Relaxed structures: Fd-3m Pd13Te3(111) on Pm-3m TbZn(111)

1 cell of Pd13Te3(111) on 3 of TbZn(111), with [1-10] along [1-21]; the film is strained by −3.6% and −3.6% in the plane and +4.7% along its normal. The learned potential PET-MAD placed the film on the substrate, for up to three pairs of terminations. DFT then relaxed up to 6 Å on each side of the interface, with the rest of the substrate held and the rest of the film rigid, and the same atoms of each slab alone.

The interface (52 Pd, 18 Tb, 12 Te and 18 Zn atoms), relaxed in r2SCAN+rVV10:
100
Lattice="0 8.6865 0 -7.5227 -4.3432 0 0 0 40.32" pbc="T T F"
Zn -2.507 -1.448 6.881
Zn -5.015 2.895 6.881
Zn 0 2.895 6.881
Tb -7.522 1.445 7.531
Tb -2.507 1.445 7.531
Tb -5.014 5.789 7.531
Zn -5.017 -0.002 8.459
Zn -2.509 4.341 8.459
Zn -0.002 8.684 8.459
Tb -5.016 2.893 9.63
Tb -0.001 2.893 9.63
Tb -2.508 7.236 9.63
Zn -5.014 -2.894 10.62
Zn -7.521 1.449 10.62
Zn -2.506 1.449 10.62
Tb -5.015 0 11.652
Tb 0 0 11.652
Tb -2.508 4.343 11.652
Zn -7.514 -1.46 12.664
Zn -5.004 2.908 12.667
Zn -2.513 7.233 12.653
Tb -2.5 1.44 13.544
Tb -5.006 5.787 13.644
Tb -7.515 1.445 13.731
Zn -4.909 -0.02 14.773
Zn -0.033 0.129 14.785
Zn -2.601 4.256 14.773
Tb -7.483 -1.379 15.74
Tb -5.068 2.864 15.739
Tb -2.459 7.192 15.72
Zn -2.481 1.446 16.36
Zn -5.004 5.778 16.591
Zn -0.004 5.795 17.016
Tb -7.517 -4.234 18.09
Tb -4.918 -0.055 18.081
Tb -2.592 4.301 18.069
Pd -7.502 -1.127 18.476
Pd -5.267 2.769 18.479
Pd -2.253 7.072 18.459
Pd -2.512 1.449 18.794
Pd -5.007 -2.874 19.117
Te -7.487 1.483 19.924
Pd -3.722 -0.595 20.478
Pd -0.095 1.432 20.485
Pd -3.634 3.565 20.482
Pd -6.349 -0.568 21.123
Pd -6.296 3.504 21.133
Pd -2.306 5.828 21.134
Te -2.49 1.457 21.418
Te -4.965 -2.849 21.769
Pd -1.264 -0.57 22.426
Pd -4.854 1.466 22.431
Pd -1.312 3.525 22.412
Pd -7.497 1.466 22.699
Pd -7.123 -2.857 23.239
Pd -3.913 3.963 23.244
Pd -3.899 -1.004 23.265
Pd -6.343 -0.516 24.216
Pd -2.475 1.474 24.165
Pd -6.342 3.465 24.185
Pd -2.264 5.814 24.216
Te -1.222 -0.694 25.149
Te -4.983 1.477 25.148
Te -1.221 3.649 25.149
Pd -4.98 -2.867 25.15
Pd -3.661 -0.579 26.032
Pd -0.1 1.48 26.031
Pd -3.662 3.531 26.032
Pd -7.491 1.477 26.171
Pd -6.125 -0.875 27.098
Pd -6.137 3.836 27.098
Pd -2.686 5.813 27.099
Pd -2.474 1.477 27.345
Pd -5.113 1.479 27.939
Pd -1.153 3.761 27.94
Pd -1.157 7.877 27.939
Te -4.982 -2.867 28.111
Pd -7.475 -2.865 28.982
Pd -3.735 -0.704 28.979
Te -7.488 1.477 29.019
Pd -3.734 3.662 28.98
Te -2.471 1.479 29.848
Pd -6.283 -0.604 30.098
Pd -6.284 3.562 30.095
Pd -2.373 5.82 30.095
Pd -4.98 -2.865 30.693
Pd -1.308 -0.537 30.773
Pd -4.796 1.48 30.777
Pd -1.306 3.492 30.78
Pd -3.784 -0.799 31.942
Pd -7.488 1.476 31.907
Pd -3.784 3.76 31.948
Pd -7.367 -2.864 31.95
Pd -2.474 1.481 32.534
Te -6.21 -0.729 32.877
Te -6.213 3.68 32.868
Te -2.505 5.824 32.876
Pd -1.216 -0.684 33.452
Pd -4.976 1.48 33.455
Pd -1.215 3.649 33.458

The strained slab of Fd-3m Pd13Te3(111) alone (52 Pd and 12 Te atoms), relaxed in r2SCAN+rVV10:
64
Lattice="0 8.6865 0 -7.5227 -4.3432 0 0 0 28" pbc="T T F"
Pd -2.484 1.466 6.658
Pd -5.097 1.466 7.408
Pd -1.174 3.735 7.402
Pd -1.177 7.89 7.408
Pd -4.986 -2.871 7.506
Te -7.496 1.47 8.084
Pd -3.676 -0.598 8.303
Pd -0.081 1.471 8.297
Pd -3.681 3.548 8.299
Pd -6.263 -0.671 9.136
Pd -2.445 5.811 9.135
Te -2.477 1.475 9.196
Pd -6.256 3.62 9.151
Te -4.984 -2.864 9.994
Pd -1.285 -0.582 10.289
Pd -4.856 1.481 10.288
Pd -1.293 3.53 10.289
Pd -7.497 1.469 10.678
Pd -7.25 -2.865 11.135
Pd -3.853 -0.905 11.142
Pd -3.852 3.859 11.136
Pd -2.482 1.469 12.016
Pd -6.327 -0.55 12.13
Pd -6.33 3.491 12.098
Pd -2.306 5.817 12.13
Pd -4.983 -2.867 13.035
Te -1.224 -0.694 13.034
Te -4.986 1.477 13.033
Te -1.223 3.649 13.034
Pd -3.663 -0.579 13.916
Pd -0.103 1.48 13.915
Pd -3.665 3.531 13.916
Pd -7.493 1.477 14.056
Pd -6.127 -0.875 14.983
Pd -6.139 3.835 14.983
Pd -2.689 5.813 14.984
Pd -2.476 1.477 15.23
Pd -5.116 1.479 15.824
Pd -1.155 3.761 15.825
Pd -1.159 7.877 15.824
Te -4.985 -2.867 15.995
Pd -7.477 -2.865 16.867
Pd -3.737 -0.705 16.864
Te -7.49 1.476 16.904
Pd -3.737 3.662 16.864
Te -2.474 1.479 17.732
Pd -6.286 -0.604 17.983
Pd -6.287 3.562 17.98
Pd -2.375 5.82 17.98
Pd -4.983 -2.866 18.578
Pd -1.311 -0.537 18.658
Pd -4.799 1.48 18.662
Pd -1.309 3.492 18.665
Pd -7.37 -2.865 19.835
Pd -3.786 -0.799 19.827
Pd -7.491 1.476 19.792
Pd -3.787 3.76 19.833
Pd -2.476 1.481 20.419
Te -6.213 -0.729 20.762
Te -6.216 3.679 20.753
Te -2.507 5.824 20.761
Pd -1.219 -0.684 21.337
Pd -4.979 1.48 21.34
Pd -1.218 3.649 21.343

The interface (52 Pd, 18 Tb, 12 Te and 18 Zn atoms), relaxed in r2SCAN+rVV10:
100
Lattice="0 8.6865 0 -7.5227 -4.3432 0 0 0 40.32" pbc="T T F"
Zn -2.507 -1.448 6.949
Zn -5.015 2.895 6.949
Zn 0 2.895 6.949
Tb -7.522 1.445 7.599
Tb -2.507 1.445 7.599
Tb -5.014 5.789 7.599
Zn -5.017 -0.002 8.527
Zn -2.509 4.341 8.527
Zn -0.002 8.684 8.527
Tb -5.016 2.893 9.698
Tb -0.001 2.893 9.698
Tb -2.508 7.236 9.698
Zn -5.014 -2.894 10.688
Zn -7.521 1.449 10.688
Zn -2.506 1.449 10.688
Tb -5.015 0 11.72
Tb 0 0 11.72
Tb -2.508 4.343 11.72
Zn -7.509 -1.455 12.696
Zn -2.514 -1.444 12.723
Zn -5.011 2.913 12.718
Tb -2.507 1.448 13.654
Tb -5 5.791 13.725
Tb -7.515 1.449 13.776
Zn -4.951 -0.015 14.841
Zn -0.014 0.07 14.865
Zn -2.584 4.297 14.869
Tb -7.504 -1.405 15.739
Tb -5.071 2.868 15.781
Tb -2.46 7.227 15.794
Zn -2.478 1.477 16.545
Zn -5.03 5.777 16.697
Zn -0.01 5.784 17.017
Tb -4.981 -0.045 18.053
Tb -7.472 4.368 18.22
Tb -2.587 4.357 18.162
Pd -0.046 3.154 18.4
Pd -5.146 2.747 18.505
Pd -2.357 7.15 18.483
Pd -2.49 1.335 18.977
Pd -4.979 5.795 19.217
Pd -0.122 5.854 19.551
Pd -3.879 -0.588 20.531
Pd -0.157 1.56 20.546
Te -3.484 2.958 20.8
Pd -2.663 5.551 20.913
Te -6.5 -0.421 21.046
Pd -6.121 3.65 21
Te -1.346 -0.649 21.505
Pd -5.225 -2.583 22.062
Pd -4.935 1.36 22.285
Pd -1.313 3.467 22.296
Pd -0.189 6.026 22.583
Pd -3.953 3.875 23.118
Pd -3.417 -0.772 23.192
Pd -0.186 1.089 23.197
Pd -6.36 -0.627 23.853
Pd -2.635 1.604 24.118
Pd -6.321 3.458 24.162
Pd -2.413 5.718 24.155
Te -5.05 -2.904 25.035
Pd -1.286 -0.734 25.036
Te -5.049 1.438 25.035
Te -1.289 3.61 25.034
Pd -7.489 -2.789 25.917
Pd -3.929 -0.731 25.916
Pd -7.491 1.321 25.917
Pd -3.796 3.61 26.057
Pd -2.43 1.258 26.984
Pd -6.515 3.603 26.985
Pd -2.442 5.968 26.984
Pd -6.302 -0.733 27.231
Pd -4.981 1.551 27.826
Pd -1.419 3.612 27.825
Pd -4.985 5.667 27.825
Te -1.288 -0.734 27.997
Pd -3.777 -0.732 28.878
Pd -0.041 1.424 28.874
Te -3.795 3.609 28.911
Pd -0.043 5.799 28.876
Te -6.303 -0.733 29.72
Pd -2.59 1.53 30.018
Pd -6.197 3.61 30.016
Pd -2.592 5.692 30.021
Pd -1.285 -0.733 30.55
Pd -5.145 -2.736 30.667
Pd -5.141 1.27 30.668
Pd -1.091 3.612 30.672
Pd -3.797 3.609 31.71
Pd -3.661 -0.732 31.866
Pd -0.096 1.325 31.862
Pd -0.092 5.9 31.866
Pd -6.3 -0.732 32.391
Te -2.55 5.75 32.848
Te -2.551 1.468 32.852
Te -6.265 3.614 32.857
Pd -5.063 -2.86 33.354
Pd -1.286 -0.733 33.371
Pd -5.065 1.402 33.356
Pd -1.234 3.61 33.362

The strained slab of Fd-3m Pd13Te3(111) alone (52 Pd and 12 Te atoms), relaxed in r2SCAN+rVV10:
64
Lattice="0 8.6865 0 -7.5227 -4.3432 0 0 0 28" pbc="T T F"
Pd -6.166 -0.733 6.716
Pd -2.365 5.916 6.74
Pd -4.935 1.703 7.613
Pd -4.994 5.53 7.579
Te -3.265 3.656 7.9
Pd -3.828 -0.765 8.116
Pd -0.06 1.643 8.227
Pd -0.041 5.563 8.153
Te -1.251 7.917 8.671
Te -6.25 -0.736 9.223
Pd -2.623 1.478 9.231
Pd -6.23 3.601 9.15
Pd -2.603 5.72 9.39
Pd -5.193 1.308 10.35
Pd -1.088 3.599 10.322
Pd -5.181 -2.804 10.353
Pd -3.8 3.581 10.623
Pd -3.275 -0.723 10.93
Pd -0.385 0.839 10.881
Pd -0.352 6.351 10.888
Pd -6.301 -0.741 12.026
Pd -2.62 1.558 12.136
Pd -6.139 3.599 12.111
Pd -2.622 5.645 12.144
Te -5.056 -2.915 12.983
Pd -1.292 -0.745 12.985
Te -5.055 1.428 12.983
Te -1.295 3.599 12.982
Pd -7.495 -2.8 13.866
Pd -3.934 -0.741 13.865
Pd -7.497 1.31 13.866
Pd -3.802 3.599 14.006
Pd -2.436 1.248 14.933
Pd -6.521 3.592 14.934
Pd -2.448 5.958 14.933
Pd -6.308 -0.744 15.179
Pd -4.987 1.54 15.775
Pd -1.425 3.602 15.774
Pd -4.991 5.656 15.774
Te -1.294 -0.744 15.945
Pd -3.782 -0.743 16.826
Pd -0.047 1.413 16.823
Pd -0.049 5.788 16.824
Te -3.801 3.599 16.86
Te -6.308 -0.744 17.668
Pd -2.596 1.519 17.967
Pd -6.202 3.6 17.965
Pd -2.598 5.681 17.969
Pd -1.291 -0.744 18.499
Pd -5.151 -2.747 18.615
Pd -5.147 1.259 18.617
Pd -1.097 3.601 18.621
Pd -3.803 3.598 19.658
Pd -3.667 -0.743 19.815
Pd -0.102 1.314 19.811
Pd -0.098 5.889 19.814
Pd -6.305 -0.742 20.339
Te -2.557 1.457 20.801
Te -6.27 3.603 20.806
Te -2.556 5.739 20.796
Pd -5.069 -2.871 21.302
Pd -1.292 -0.744 21.319
Pd -5.071 1.391 21.305
Pd -1.24 3.599 21.311

The interface (52 Pd, 18 Tb, 12 Te and 18 Zn atoms), relaxed in r2SCAN+rVV10:
100
Lattice="0 8.6865 0 -7.5227 -4.3432 0 0 0 40.32" pbc="T T F"
Tb -5.018 -0.002 7.033
Tb -0.003 -0.002 7.033
Tb -2.511 4.341 7.033
Zn -5.016 2.892 7.921
Zn -0.001 2.892 7.921
Zn -2.509 7.236 7.921
Tb -7.52 1.445 8.972
Tb -2.505 1.445 8.972
Tb -5.013 5.789 8.972
Zn -7.52 -4.343 9.996
Zn -5.013 0.001 9.996
Zn -2.505 4.344 9.996
Tb -5.016 2.894 11.047
Tb -0.001 2.893 11.047
Tb -2.509 7.237 11.047
Zn -5.015 -2.896 12.057
Zn -2.508 1.448 12.057
Zn 0 5.791 12.057
Tb -2.522 4.336 12.99
Tb -5.013 0.026 13.065
Tb -7.511 4.339 13.096
Zn -0.093 2.936 13.976
Zn -2.439 7.152 14.118
Zn -5 2.938 14.358
Tb -5.026 -2.819 15.057
Tb -2.541 1.371 15.074
Tb -7.443 1.442 15.225
Zn -2.492 4.407 15.837
Zn -4.927 0.033 16.087
Zn -7.425 4.245 16.085
Tb -0.218 2.744 16.927
Tb -2.459 7.221 17.172
Tb -4.59 3.24 17.718
Zn -6.342 0.717 17.976
Pd -1.338 4.954 18.109
Zn -5.128 -1.634 18.264
Pd -7.377 3.012 18.376
Pd -3.872 0.606 18.629
Zn -1.34 0.794 18.712
Pd -3.731 5.351 19.404
Pd -7.255 -1.343 19.603
Pd -2.488 2.865 19.618
Te -6.315 4.813 20.108
Pd -2.126 -1.198 20.177
Pd -6.211 1.235 20.353
Pd -4.88 -1.275 20.942
Te -1.24 5.07 20.911
Pd -1.012 1.112 21.324
Pd -4.653 3.297 21.298
Te -3.614 0.933 21.43
Pd -7.442 2.971 22.221
Pd -7.304 -0.915 22.347
Pd -3.364 5.505 22.297
Pd -6.035 -3.307 22.677
Pd -2.459 -0.744 23.048
Pd -2.445 2.912 23.009
Pd -5.631 1.09 23.083
Pd -1.03 5.418 23.974
Pd -4.863 -1.265 24.067
Pd -0.851 1.072 24.147
Pd -4.839 3.381 24.148
Te -7.275 -1.096 24.984
Pd -3.511 1.075 24.985
Te -7.274 3.247 24.984
Te -3.514 5.418 24.983
Pd -2.193 -1.214 25.867
Pd -6.154 1.078 25.866
Pd -2.192 3.363 25.867
Pd -6.021 -3.268 26.006
Pd -4.668 -0.909 26.933
Pd -1.217 1.068 26.934
Pd -4.656 3.067 26.933
Pd -1.005 5.418 27.18
Pd -7.21 -1.211 27.774
Pd -7.206 3.36 27.775
Pd -3.644 5.421 27.774
Te -3.513 1.075 27.946
Pd -2.265 -1.083 28.815
Pd -6.006 1.076 28.818
Pd -2.266 3.237 28.815
Te -6.019 -3.269 28.854
Te -1.002 5.42 29.683
Pd -4.815 -1.183 29.93
Pd -0.904 1.075 29.93
Pd -4.814 3.337 29.933
Pd -3.511 1.076 30.528
Pd -7.362 -0.939 30.609
Pd -7.36 3.09 30.615
Pd -3.327 5.421 30.612
Pd -6.019 -3.269 31.742
Pd -2.315 -0.985 31.783
Pd -5.898 1.077 31.786
Pd -2.315 3.143 31.777
Pd -1.005 5.422 32.369
Te -4.744 -1.065 32.703
Te -1.036 1.079 32.711
Te -4.741 3.212 32.712
Pd -7.27 -1.086 33.287
Pd -7.269 3.248 33.293
Pd -3.507 5.421 33.29
